Relaxed structures: Fm-3m Al(100) on Cmc21 Si2N2O(110)

13 cells of Al(100) on 4 of Si2N2O(110), with [05-1] along [001]; the film is strained by +2.9% and −4.4% in the plane and +1.2% along its normal. The learned potential PET-MAD placed the film on the substrate, for up to three pairs of terminations. DFT then relaxed up to 6 Å on each side of the interface, with the rest of the substrate held and the rest of the film rigid, and the same atoms of each slab alone.

The interface (Al78N64O32Si64), relaxed in r2SCAN+rVV10:
238
Lattice="9.6977 0 0 0 10.4348 0 0 0 43.2" pbc="T T F"
N 0.728 2.259 6.879
N 5.576 2.259 6.879
N 0.728 7.476 6.879
N 5.576 7.476 6.879
Si 2.231 2.621 7.295
Si 7.08 2.621 7.295
Si 2.231 7.838 7.295
Si 7.08 7.838 7.295
O 2.815 4.103 7.406
O 7.663 4.103 7.406
O 2.815 9.321 7.406
O 7.663 9.321 7.406
N 3.181 1.462 8.037
N 8.029 1.462 8.037
N 3.181 6.679 8.037
N 8.029 6.679 8.037
Si 0.028 1.683 8.279
Si 4.876 1.683 8.279
Si 0.028 6.901 8.279
Si 4.876 6.901 8.279
Si 2.426 0.007 8.558
Si 7.275 0.007 8.558
Si 2.426 5.224 8.558
Si 7.275 5.224 8.558
N 0.745 0.19 8.847
N 5.594 0.19 8.847
N 0.745 5.407 8.847
N 5.594 5.407 8.847
O 0.22 2.77 9.513
O 5.069 2.77 9.513
O 0.22 7.987 9.513
O 5.069 7.987 9.513
Si 4.846 4.314 9.964
Si 9.695 4.314 9.964
N 3.168 4.71 10.023
N 8.017 4.71 10.023
Si 4.846 9.531 9.964
Si 9.695 9.531 9.964
N 3.168 9.927 10.023
N 8.017 9.927 10.023
N 0.747 4.506 11.503
N 5.596 4.506 11.503
N 0.747 9.723 11.503
N 5.596 9.723 11.503
Si 2.42 4.879 11.566
Si 7.269 4.879 11.566
Si 2.42 10.097 11.566
Si 7.269 10.097 11.566
O 2.679 1.174 12.097
O 7.528 1.174 12.097
O 2.679 6.391 12.097
O 7.528 6.391 12.097
N 3.174 3.775 12.657
N 8.023 3.775 12.657
N 3.174 8.992 12.657
N 8.023 8.992 12.657
Si 4.848 4.005 12.973
Si 9.697 4.005 12.973
Si 4.848 9.223 12.973
Si 9.697 9.223 12.973
Si 2.423 2.328 13.211
Si 7.272 2.328 13.211
Si 2.423 7.545 13.211
Si 7.272 7.545 13.211
N 0.749 2.558 13.527
N 5.598 2.558 13.527
N 0.749 7.776 13.527
N 5.598 7.776 13.527
O 0.255 5.16 14.088
O 5.104 5.16 14.088
O 0.255 10.377 14.088
O 5.104 10.377 14.088
Si 4.848 1.455 14.623
Si 9.697 1.455 14.623
Si 4.848 6.672 14.623
Si 9.697 6.672 14.623
N 3.174 1.84 14.688
N 8.023 1.84 14.688
N 3.174 7.058 14.688
N 8.023 7.058 14.688
N 0.749 1.605 16.165
N 5.598 1.605 16.165
Si 2.423 1.991 16.23
Si 7.272 1.991 16.23
N 0.749 6.823 16.165
N 5.598 6.823 16.165
Si 2.423 7.208 16.23
Si 7.272 7.208 16.23
O 2.679 3.503 16.765
O 7.528 3.503 16.765
O 2.679 8.721 16.765
O 7.528 8.721 16.765
N 3.174 0.887 17.326
N 8.023 0.887 17.326
N 3.174 6.105 17.326
N 8.023 6.105 17.326
Si 4.848 1.118 17.642
Si 9.697 1.118 17.642
Si 4.848 6.335 17.642
Si 9.697 6.335 17.642
Si 2.423 4.658 17.88
Si 7.272 4.658 17.88
Si 2.423 9.875 17.88
Si 7.272 9.875 17.88
N 0.749 4.888 18.196
N 5.598 4.888 18.196
N 0.749 10.106 18.196
N 5.598 10.106 18.196
O 0.255 2.272 18.756
O 5.104 2.272 18.756
O 0.255 7.489 18.756
O 5.104 7.489 18.756
Si 4.846 3.789 19.293
Si 9.693 3.79 19.283
Si 4.851 8.992 19.284
Si 9.695 8.998 19.286
N 3.175 9.341 19.337
N 3.176 4.216 19.377
N 8.02 4.196 19.374
N 8.024 9.376 19.356
N 5.593 3.948 20.834
N 0.753 3.978 20.813
N 0.754 9.133 20.825
N 5.611 9.105 20.823
Si 7.263 4.341 20.926
Si 2.428 4.358 20.931
Si 2.426 9.535 20.866
Si 7.274 9.533 20.898
O 2.619 0.666 21.223
O 7.452 0.639 21.367
O 7.512 5.83 21.541
O 2.732 5.817 21.615
N 3.16 3.192 21.974
N 8.004 3.199 21.995
N 3.198 8.493 22.03
N 8.03 8.46 22.035
Si 9.678 3.442 22.252
Si 4.821 3.459 22.295
Si 0.016 8.668 22.307
Si 4.893 8.668 22.318
Si 2.4 1.723 22.438
Si 7.256 1.739 22.554
Si 2.458 7.058 22.643
Si 7.3 7.004 22.662
N 0.732 1.994 22.76
N 5.589 2.042 22.892
N 0.772 7.231 22.861
N 5.613 7.242 22.978
O 0.232 4.599 23.355
O 4.962 4.655 23.376
O 0.385 9.823 23.42
O 5.269 9.852 23.378
N 3.097 1.046 23.829
Si 0.028 0.922 23.904
Si 4.792 0.894 23.915
N 8.035 1.141 23.962
Si 0.047 6.101 23.974
Si 4.836 6.122 24.076
N 8.105 6.591 24.127
N 3.182 6.764 24.238
Al 2.485 0.241 25.399
Al 7.736 0.706 25.742
Al 1.909 6.017 25.691
Al 3.435 8.199 25.747
Al 7.805 7.023 25.916
Al 0.686 1.97 26.21
Al 0.527 8.586 26.222
Al 6.013 9.116 26.214
Al 4.958 1.366 26.335
Al 3.129 3.658 26.278
Al 9.342 4.474 26.33
Al 5.46 5.5 26.349
Al 6.967 3.206 26.362
Al 0.586 0.064 28.142
Al 2.796 1.666 28.054
Al 3.549 5.75 28.137
Al 9.613 6.555 28.095
Al 8.079 8.942 28.086
Al 5.816 7.367 28.234
Al 2.164 8.116 28.235
Al 4.294 9.757 28.168
Al 6.611 0.905 28.305
Al 8.794 2.513 28.284
Al 5.045 3.366 28.274
Al 1.387 4.107 28.306
Al 7.36 5.004 28.258
Al 8.488 0.504 30.224
Al 4.69 1.337 30.215
Al 1.024 2.139 30.23
Al 5.46 5.344 30.239
Al 1.732 6.137 30.221
Al 7.721 6.994 30.181
Al 3.982 7.761 30.246
Al 0.246 8.554 30.219
Al 6.223 9.361 30.244
Al 2.449 10.151 30.214
Al 6.953 2.95 30.276
Al 3.227 3.731 30.294
Al 9.177 4.537 30.253
Al 0.618 0.122 32.251
Al 6.585 0.924 32.251
Al 2.856 1.727 32.251
Al 8.823 2.53 32.251
Al 5.093 3.332 32.251
Al 1.364 4.135 32.251
Al 7.331 4.938 32.251
Al 3.602 5.74 32.251
Al 9.569 6.543 32.251
Al 5.84 7.346 32.251
Al 2.11 8.149 32.251
Al 8.077 8.951 32.251
Al 4.348 9.754 32.251
Al 8.452 0.522 34.279
Al 4.722 1.325 34.279
Al 0.993 2.127 34.279
Al 6.96 2.93 34.279
Al 3.23 3.733 34.279
Al 9.198 4.535 34.279
Al 5.468 5.338 34.279
Al 1.738 6.141 34.279
Al 7.706 6.943 34.279
Al 3.976 7.746 34.279
Al 0.246 8.549 34.279
Al 6.214 9.351 34.279
Al 2.485 10.154 34.279
Al 0.619 0.121 36.33
Al 6.587 0.924 36.33
Al 2.857 1.726 36.33
Al 8.825 2.529 36.33
Al 5.095 3.332 36.33
Al 1.365 4.134 36.33
Al 7.333 4.937 36.33
Al 3.603 5.74 36.33
Al 9.571 6.542 36.33
Al 5.841 7.345 36.33
Al 2.111 8.148 36.33
Al 8.079 8.95 36.33
Al 4.349 9.753 36.33

The strained slab of Fm-3m Al(100) alone (Al78), relaxed in r2SCAN+rVV10:
78
Lattice="9.6977 0 0 0 10.4348 0 0 0 24" pbc="T T F"
Al 8.458 0.519 6.971
Al 4.728 1.321 6.971
Al 0.998 2.124 6.971
Al 6.966 2.927 6.971
Al 3.236 3.729 6.971
Al 9.204 4.532 6.971
Al 5.474 5.335 6.971
Al 1.744 6.137 6.971
Al 7.712 6.94 6.971
Al 3.982 7.743 6.971
Al 0.252 8.545 6.971
Al 6.22 9.348 6.971
Al 2.49 10.151 6.971
Al 0.625 0.117 8.99
Al 6.593 0.92 8.99
Al 2.863 1.723 8.99
Al 8.831 2.525 8.99
Al 5.101 3.328 8.99
Al 1.371 4.131 8.99
Al 7.339 4.933 8.99
Al 3.609 5.736 8.99
Al 9.577 6.539 8.99
Al 5.847 7.341 8.99
Al 2.117 8.144 8.99
Al 8.085 8.947 8.99
Al 4.355 9.749 8.99
Al 8.458 0.519 11.007
Al 4.728 1.321 11.007
Al 0.998 2.124 11.007
Al 6.966 2.927 11.007
Al 3.236 3.729 11.007
Al 9.204 4.532 11.007
Al 5.474 5.335 11.007
Al 1.744 6.137 11.007
Al 7.712 6.94 11.007
Al 3.982 7.743 11.007
Al 0.252 8.545 11.007
Al 6.22 9.348 11.007
Al 2.49 10.151 11.007
Al 0.625 0.117 13.014
Al 6.593 0.92 13.014
Al 2.863 1.723 13.014
Al 8.83 2.526 13.014
Al 5.101 3.328 13.014
Al 1.371 4.131 13.014
Al 7.338 4.934 13.014
Al 3.608 5.736 13.014
Al 9.576 6.539 13.014
Al 5.846 7.342 13.014
Al 2.117 8.144 13.014
Al 8.084 8.947 13.014
Al 4.354 9.75 13.014
Al 8.459 0.518 15.042
Al 4.729 1.32 15.042
Al 1 2.123 15.042
Al 6.967 2.926 15.042
Al 3.237 3.728 15.042
Al 9.205 4.531 15.042
Al 5.475 5.334 15.042
Al 1.746 6.136 15.042
Al 7.713 6.939 15.042
Al 3.983 7.742 15.042
Al 0.254 8.545 15.042
Al 6.221 9.347 15.042
Al 2.491 10.15 15.042
Al 0.626 0.117 17.093
Al 6.594 0.919 17.093
Al 2.864 1.722 17.093
Al 8.832 2.525 17.093
Al 5.102 3.328 17.093
Al 1.372 4.13 17.093
Al 7.34 4.933 17.093
Al 3.61 5.736 17.093
Al 9.578 6.538 17.093
Al 5.848 7.341 17.093
Al 2.118 8.143 17.093
Al 8.086 8.946 17.093
Al 4.356 9.749 17.093
